Relaxed structures: P6/mmm YGa2(10-11) on Pnma CaSnO3(001)

4 cells of YGa2(10-11) on 2 of CaSnO3(001), with [11-2-3] along [100]; the film is strained by +1.3% and −2.9% in the plane and +0.5% along its normal. The learned potential PET-MAD placed the film on the substrate, for up to three pairs of terminations. DFT then relaxed up to 6 Å on each side of the interface, with the rest of the substrate held and the rest of the film rigid, and the same atoms of each slab alone.

The interface (28 Ca, 40 Ga, 84 O, 28 Sn and 20 Y atoms), relaxed in r2SCAN+rVV10:
200
Lattice="5.6828 0 0 0 15.7708 0 0 0 44.8" pbc="T T F"
O 1.856 0.077 6.615
O 1.857 3.865 6.616
O 1.856 7.962 6.615
O 1.857 11.751 6.616
O 5.346 5.914 6.83
O 5.346 13.799 6.83
Ca 2.968 5.916 7.096
Ca 2.968 13.802 7.096
Ca 2.935 1.973 7.365
Ca 2.935 9.859 7.365
O 5.314 1.972 7.626
Sn 0.146 4.022 7.56
Sn 0.145 7.806 7.558
O 5.314 9.857 7.626
Sn 0.146 11.907 7.56
Sn 0.145 15.691 7.558
O 3.999 4.301 8.543
O 4.001 7.527 8.543
O 3.999 12.187 8.543
O 4.001 15.412 8.543
O 1.009 4.285 9.355
O 1.01 7.541 9.354
O 1.009 12.17 9.355
O 1.01 15.426 9.354
O 2.567 1.97 9.637
O 2.567 9.856 9.637
Sn 2.828 3.944 10.229
Ca 5.336 5.914 10.243
Sn 2.829 7.883 10.229
Sn 2.828 11.829 10.229
Ca 5.336 13.8 10.243
Sn 2.829 15.769 10.229
Ca 0.265 1.972 10.324
Ca 0.265 9.857 10.324
O 3.052 5.915 10.803
O 3.052 13.8 10.803
O 4.504 0.44 11.355
O 4.503 3.503 11.356
O 4.504 8.325 11.355
O 4.503 11.388 11.356
O 1.7 0.425 11.923
O 1.7 3.517 11.923
O 1.7 8.311 11.923
O 1.7 11.403 11.923
O 0.218 5.914 12.44
O 0.218 13.799 12.44
Ca 3.147 1.971 12.933
Ca 3.147 9.857 12.933
Sn 0 0 13.01
Sn 0 3.943 13.01
Sn 0 7.885 13.01
Sn 0 11.828 13.01
Ca 2.535 5.914 13.088
Ca 2.535 13.799 13.088
O 5.465 1.971 13.58
O 5.465 9.857 13.58
O 3.982 4.368 14.097
O 3.982 7.46 14.097
O 3.982 12.254 14.097
O 3.982 15.345 14.097
O 1.141 4.368 14.678
O 1.141 7.46 14.678
O 1.141 12.254 14.678
O 1.141 15.345 14.678
O 2.624 1.971 15.195
O 2.624 9.857 15.195
Ca 5.377 5.914 15.688
Ca 5.377 13.799 15.688
Sn 2.841 0 15.765
Ca 0.306 1.971 15.842
Sn 2.841 3.943 15.765
Sn 2.841 7.885 15.765
Ca 0.306 9.857 15.842
Sn 2.841 11.828 15.765
O 3.059 5.914 16.335
O 3.059 13.799 16.335
O 4.542 0.425 16.852
O 4.542 3.517 16.852
O 4.542 8.311 16.852
O 4.542 11.403 16.852
O 1.7 0.425 17.433
O 1.7 3.517 17.433
O 1.7 8.311 17.433
O 1.7 11.403 17.433
O 0.218 5.914 17.951
O 0.218 13.799 17.951
Ca 3.147 1.971 18.443
Ca 3.147 9.857 18.443
Sn 0 0 18.52
Sn 0 3.943 18.52
Sn 0 7.885 18.52
Sn 0 11.828 18.52
Ca 2.535 5.914 18.598
Ca 2.535 13.799 18.598
O 5.465 1.971 19.09
O 5.465 9.857 19.09
O 3.982 4.368 19.607
O 3.982 7.46 19.607
O 3.982 12.254 19.607
O 3.982 15.345 19.607
O 1.15 7.416 20.125
O 1.102 4.344 20.204
O 1.164 12.272 20.192
O 1.139 15.363 20.201
O 2.613 1.962 20.698
O 2.596 9.872 20.686
Ca 5.348 5.966 21.115
Sn 2.818 3.922 21.241
Sn 2.779 7.915 21.239
Ca 0.3 1.903 21.315
Sn 2.862 11.82 21.297
Ca 5.451 13.763 21.299
Sn 2.89 15.761 21.261
Ca 0.233 9.895 21.399
O 3.063 5.908 21.725
O 3.083 13.813 21.86
O 4.432 3.334 22.413
O 4.365 8.402 22.436
O 4.621 11.606 22.381
O 4.575 0.465 22.478
O 1.439 8.209 22.807
O 1.722 0.413 22.869
O 1.684 3.654 22.957
O 1.705 11.346 22.958
O 5.676 5.88 23.386
O 0.355 13.844 23.595
Ca 2.274 5.916 23.793
Ca 2.996 1.853 23.941
Sn 5.542 3.922 23.991
Sn 0.136 0.075 24.145
Ca 2.713 9.568 24.056
Ca 2.709 13.789 24.108
Sn 5.321 7.818 24.16
Sn 0.003 11.855 24.159
O 0.609 2.059 24.779
O 4.833 10.027 24.771
O 3.354 7.449 24.969
O 4.017 15.517 25.12
O 4.156 12.58 25.517
O 2.425 4.717 25.858
Ga 4.126 3.97 26.363
Ga 1.417 11.807 26.515
Ga 0.09 7.835 26.704
Y 4.958 14.282 26.696
Ga 1.885 0.117 26.78
Y 1.238 3.038 26.833
Y 2.851 6.724 26.932
Y 4.323 10.701 26.883
Ga 1.5 9.605 27.438
Ga 3.723 1.785 27.583
Ga 5.472 5.647 27.677
Ga 2.147 13.673 27.891
Ga 0.043 0.954 28.829
Ga 4.12 12.86 29.238
Ga 1.371 4.973 29.341
Ga 2.85 8.94 29.28
Y 4.254 3.864 29.739
Y 0.002 7.846 29.711
Y 1.331 11.635 29.749
Y 2.897 15.717 29.79
Ga 1.328 2.683 30.133
Ga 5.676 14.543 30.079
Ga 2.839 6.678 30.152
Ga 4.181 10.66 30.234
Ga 2.857 2.137 31.976
Ga 4.278 6.08 31.976
Ga 0.016 10.023 31.976
Ga 1.436 13.965 31.976
Y 0.02 1.015 32.427
Y 1.441 4.957 32.427
Y 2.862 8.9 32.427
Y 4.282 12.843 32.427
Ga 4.288 3.836 32.88
Ga 0.026 7.779 32.88
Ga 1.447 11.722 32.88
Ga 2.867 15.664 32.88
Ga 0.099 3.228 34.665
Ga 1.519 7.171 34.665
Ga 2.94 11.114 34.665
Ga 4.361 15.056 34.665
Y 2.926 2.114 35.096
Y 4.346 6.056 35.096
Y 0.084 9.999 35.096
Y 1.505 13.942 35.096
Ga 0.144 0.972 35.61
Ga 1.565 4.915 35.61
Ga 2.986 8.857 35.61
Ga 4.407 12.8 35.61
Ga 1.653 0.349 37.489
Ga 3.073 4.292 37.489
Ga 4.494 8.234 37.489
Ga 0.232 12.177 37.489
Y 0.25 3.19 37.792
Y 1.671 7.133 37.792
Y 3.091 11.075 37.792
Y 4.512 15.018 37.792
Ga 3.369 1.935 38.216
Ga 4.79 5.877 38.216
Ga 0.528 9.82 38.216
Ga 1.949 13.763 38.216

The strained slab of P6/mmm YGa2(10-11) alone (40 Ga and 20 Y atoms), relaxed in r2SCAN+rVV10:
60
Lattice="5.6828 0 0 0 15.7708 0 0 0 25.6" pbc="T T F"
Ga 2.542 0.037 6.997
Ga 3.962 3.979 6.997
Ga 5.383 7.922 6.997
Ga 1.121 11.865 6.997
Y 1.373 2.738 7.389
Y 2.794 6.681 7.389
Y 4.215 10.624 7.389
Y 5.635 14.566 7.389
Ga 4.241 1.63 7.692
Ga 5.662 5.573 7.692
Ga 1.4 9.516 7.692
Ga 2.821 13.458 7.692
Ga 0.048 1.015 9.572
Ga 1.469 4.957 9.571
Ga 2.89 8.9 9.571
Ga 4.311 12.842 9.571
Y 4.322 3.832 10.101
Y 0.06 7.774 10.101
Y 1.481 11.717 10.101
Y 2.901 15.66 10.101
Ga 1.416 2.74 10.57
Ga 2.837 6.683 10.57
Ga 4.257 10.626 10.57
Ga 5.678 14.569 10.57
Ga 2.913 2.134 12.346
Ga 4.334 6.076 12.346
Ga 0.072 10.019 12.346
Ga 1.492 13.962 12.346
Y 0.076 1.011 12.797
Y 1.497 4.954 12.797
Y 2.918 8.897 12.797
Y 4.338 12.839 12.797
Ga 4.344 3.833 13.25
Ga 0.082 7.775 13.25
Ga 1.503 11.718 13.25
Ga 2.923 15.661 13.25
Ga 0.155 3.225 15.035
Ga 1.575 7.168 15.035
Ga 2.996 11.11 15.035
Ga 4.417 15.053 15.035
Y 2.982 2.11 15.466
Y 4.402 6.053 15.466
Y 0.14 9.995 15.466
Y 1.561 13.938 15.466
Ga 0.2 0.968 15.98
Ga 1.621 4.911 15.98
Ga 3.042 8.854 15.98
Ga 4.463 12.797 15.98
Ga 1.709 0.345 17.859
Ga 3.129 4.288 17.859
Ga 4.55 8.231 17.859
Ga 0.288 12.173 17.859
Y 0.306 3.186 18.162
Y 1.727 7.129 18.162
Y 3.147 11.072 18.162
Y 4.568 15.014 18.162
Ga 3.426 1.931 18.586
Ga 4.846 5.874 18.586
Ga 0.584 9.816 18.586
Ga 2.005 13.759 18.586
